Relaxed structures: P213 RhSi(110) on P42/mnm ZnF2(110)

2 cells of RhSi(110) on 3 of ZnF2(110), with [1-10] along [1-10]; the film is strained by +0.4% and +0.1% in the plane and +0.0% along its normal. The learned potential PET-MAD placed the film on the substrate, for up to three pairs of terminations. DFT then relaxed up to 6 Å on each side of the interface, with the rest of the substrate held and the rest of the film rigid, and the same atoms of each slab alone.

The interface (72 F, 32 Rh, 32 Si and 36 Zn atoms), relaxed in r2SCAN+rVV10:
172
Lattice="0 6.6227 0 -9.3961 0 0 0 0 46.08" pbc="T T F"
F -9.395 6.622 6.621
F -6.263 6.622 6.621
F -3.131 6.622 6.621
Zn -7.828 0.003 7.758
Zn -4.696 0.003 7.758
Zn -1.564 0.003 7.758
F -7.826 2.089 7.777
F -4.694 2.089 7.777
F -1.562 2.089 7.777
F -7.828 4.542 7.789
F -4.696 4.542 7.789
F -1.564 4.542 7.789
Zn -9.392 3.315 7.992
Zn -6.26 3.315 7.992
Zn -3.128 3.315 7.992
F -6.264 0.009 9.192
F -3.132 0.009 9.192
F 0 0.009 9.192
F -6.263 3.308 9.956
F -3.131 3.308 9.956
F 0.001 3.308 9.956
Zn -9.395 -0.001 11.189
Zn -6.263 -0.001 11.189
Zn -3.131 -0.001 11.189
F -7.828 1.308 11.237
F -4.696 1.308 11.237
F -1.564 1.308 11.237
F -7.828 5.313 11.233
F -4.696 5.313 11.233
F -1.564 5.313 11.233
Zn -7.829 3.31 11.27
Zn -4.697 3.31 11.27
Zn -1.565 3.31 11.27
F -6.264 3.311 12.536
F -3.132 3.311 12.536
F 0 3.311 12.536
F -6.264 0 13.235
F -3.132 0 13.235
F 0 0 13.235
Zn -7.83 0 14.541
Zn -4.698 0 14.541
Zn -1.566 0 14.541
F -7.83 2.005 14.541
F -4.698 2.005 14.541
F -1.566 2.005 14.541
Zn -6.264 3.311 14.541
Zn -3.132 3.311 14.541
Zn 0 3.311 14.541
F -7.83 4.617 14.541
F -4.698 4.617 14.541
F -1.566 4.617 14.541
F -6.264 0 15.847
F -3.132 0 15.847
F 0 0 15.847
F -6.264 3.311 16.547
F -3.132 3.311 16.547
F 0 3.311 16.547
Zn -6.264 0 17.852
Zn -3.132 0 17.852
Zn 0 0 17.852
F -7.83 1.306 17.852
F -4.698 1.306 17.852
F -1.566 1.306 17.852
Zn -7.83 3.311 17.852
Zn -4.698 3.311 17.852
Zn -1.566 3.311 17.852
F -7.83 5.317 17.852
F -4.698 5.317 17.852
F -1.566 5.317 17.852
F -6.264 3.311 19.158
F -3.132 3.311 19.158
F 0 3.311 19.158
F -6.264 0 19.858
F -3.132 0 19.858
F 0 0 19.858
Zn -6.267 3.31 21.081
Zn -3.131 3.312 21.129
F -7.856 4.62 21.145
F -4.683 4.615 21.129
F -7.859 2.004 21.173
F -4.684 2.005 21.155
F -1.554 2.015 21.204
Zn 0 3.317 21.152
F -1.557 4.608 21.17
Zn -7.806 6.622 21.247
Zn -4.72 6.619 21.235
Zn -1.561 6.622 21.153
F -6.26 6.591 22.512
F -3.09 6.611 22.483
F -0.037 6.602 22.541
F -6.277 3.374 23.016
F -3.134 3.357 23.141
F -9.395 3.373 23.214
F -7.753 1.331 24.323
F -4.688 1.366 24.298
Zn -7.732 3.356 24.338
Zn -4.776 3.366 24.28
F -1.63 1.376 24.436
Zn -1.592 3.326 24.382
F -4.672 5.352 24.363
Zn -9.374 0.042 24.546
Zn -3.16 0.041 24.51
F -7.786 5.352 24.473
F -1.654 5.257 24.578
Zn -6.249 0.067 24.862
F -6.225 3.435 25.637
F -9.096 2.993 25.843
F -3.346 3.214 25.78
Si -4.79 0.022 27.035
Si -0.045 6.565 27.017
Rh -2.462 0.69 27.521
Si -8.591 2.74 27.509
Si -3.668 2.81 27.473
Rh -7.146 0.696 27.595
Rh -6.011 3.219 28.13
Rh -1.42 3.259 28.34
Rh -8.518 4.929 28.49
Rh -3.823 4.968 28.487
Si -6.221 5.475 28.98
Si -1.536 5.536 29.03
Rh -4.757 0.947 29.216
Rh -0.088 0.936 29.182
Si -2.388 1.633 29.765
Si -7.031 1.679 29.756
Si -4.734 3.351 30.168
Si -0.012 3.37 30.231
Rh -7.088 3.997 30.798
Si -8.542 6.034 30.816
Si -3.859 6.04 30.833
Rh -2.448 4.026 30.851
Rh -6.187 0.034 31.477
Rh -1.474 0.044 31.468
Rh -8.526 1.697 31.795
Rh -3.843 1.696 31.813
Si -6.22 2.294 32.452
Si -1.522 2.294 32.452
Rh -4.767 4.355 32.45
Rh -0.069 4.355 32.45
Si -7.099 4.996 33.059
Si -2.401 4.996 33.059
Si -4.75 0.031 33.5
Si -0.051 0.031 33.5
Rh -7.117 0.674 34.106
Rh -2.419 0.674 34.106
Si -8.568 2.735 34.105
Si -3.87 2.735 34.105
Rh -6.193 3.336 34.704
Rh -1.495 3.336 34.704
Rh -8.548 4.994 35.083
Rh -3.85 4.994 35.083
Rh -4.782 1.021 35.723
Rh -0.084 1.021 35.723
Si -6.204 5.621 35.733
Si -1.506 5.621 35.733
Si -7.07 1.662 36.345
Si -2.372 1.662 36.345
Si -4.706 3.353 36.762
Si -0.008 3.353 36.762
Rh -7.088 4.045 37.279
Rh -2.391 4.045 37.279
Si -8.568 6.094 37.558
Si -3.87 6.094 37.558
Rh -6.168 0.024 38.093
Rh -1.47 0.024 38.093
Rh -8.433 1.744 38.286
Rh -3.735 1.744 38.286
Si -6.127 2.28 38.876
Si -1.429 2.28 38.876
Rh -4.799 4.299 38.961
Rh -0.101 4.299 38.961
Si -7.133 4.913 39.488
Si -2.435 4.913 39.488

The strained slab of P213 RhSi(110) alone (32 Rh and 32 Si atoms), relaxed in r2SCAN+rVV10:
64
Lattice="0 6.6227 0 -9.3961 0 0 0 0 25.6" pbc="T T F"
Si -4.774 0.135 6.57
Si -0.076 0.135 6.57
Rh -7.13 0.721 7.104
Rh -2.432 0.721 7.104
Si -8.472 2.76 7.119
Si -3.774 2.76 7.119
Rh -6.074 3.268 7.782
Rh -1.377 3.268 7.782
Rh -8.515 5 7.972
Rh -3.817 5 7.972
Si -6.218 5.544 8.497
Si -1.52 5.544 8.497
Rh -4.737 0.98 8.794
Rh -0.039 0.981 8.794
Si -7.061 1.682 9.293
Si -2.363 1.682 9.293
Si -4.708 3.372 9.714
Si -0.009 3.372 9.714
Rh -7.119 4.017 10.341
Rh -2.421 4.017 10.341
Si -8.537 6.037 10.343
Si -3.839 6.037 10.343
Rh -6.178 0.045 10.991
Rh -1.48 0.045 10.991
Rh -8.527 1.704 11.363
Rh -3.829 1.704 11.363
Si -6.21 2.3 11.974
Si -1.512 2.3 11.974
Rh -4.758 4.361 11.973
Rh -0.059 4.361 11.973
Si -7.089 5.001 12.581
Si -2.391 5.001 12.581
Si -4.74 0.036 13.023
Si -0.042 0.036 13.023
Rh -7.107 0.679 13.629
Rh -2.409 0.679 13.629
Si -8.558 2.74 13.628
Si -3.86 2.74 13.628
Rh -6.183 3.341 14.227
Rh -1.485 3.341 14.227
Rh -8.538 5 14.606
Rh -3.84 5 14.606
Rh -4.772 1.027 15.246
Rh -0.074 1.027 15.246
Si -6.194 5.627 15.256
Si -1.496 5.627 15.256
Si -7.06 1.667 15.868
Si -2.362 1.667 15.868
Si -9.394 3.358 16.284
Si -4.696 3.358 16.284
Rh -7.079 4.05 16.802
Rh -2.381 4.05 16.802
Si -8.558 6.099 17.08
Si -3.86 6.099 17.08
Rh -6.159 0.03 17.616
Rh -1.46 0.03 17.616
Rh -8.424 1.749 17.809
Rh -3.726 1.749 17.809
Si -6.117 2.285 18.399
Si -1.419 2.285 18.399
Rh -4.79 4.304 18.484
Rh -0.091 4.304 18.484
Si -7.124 4.918 19.01
Si -2.426 4.918 19.01
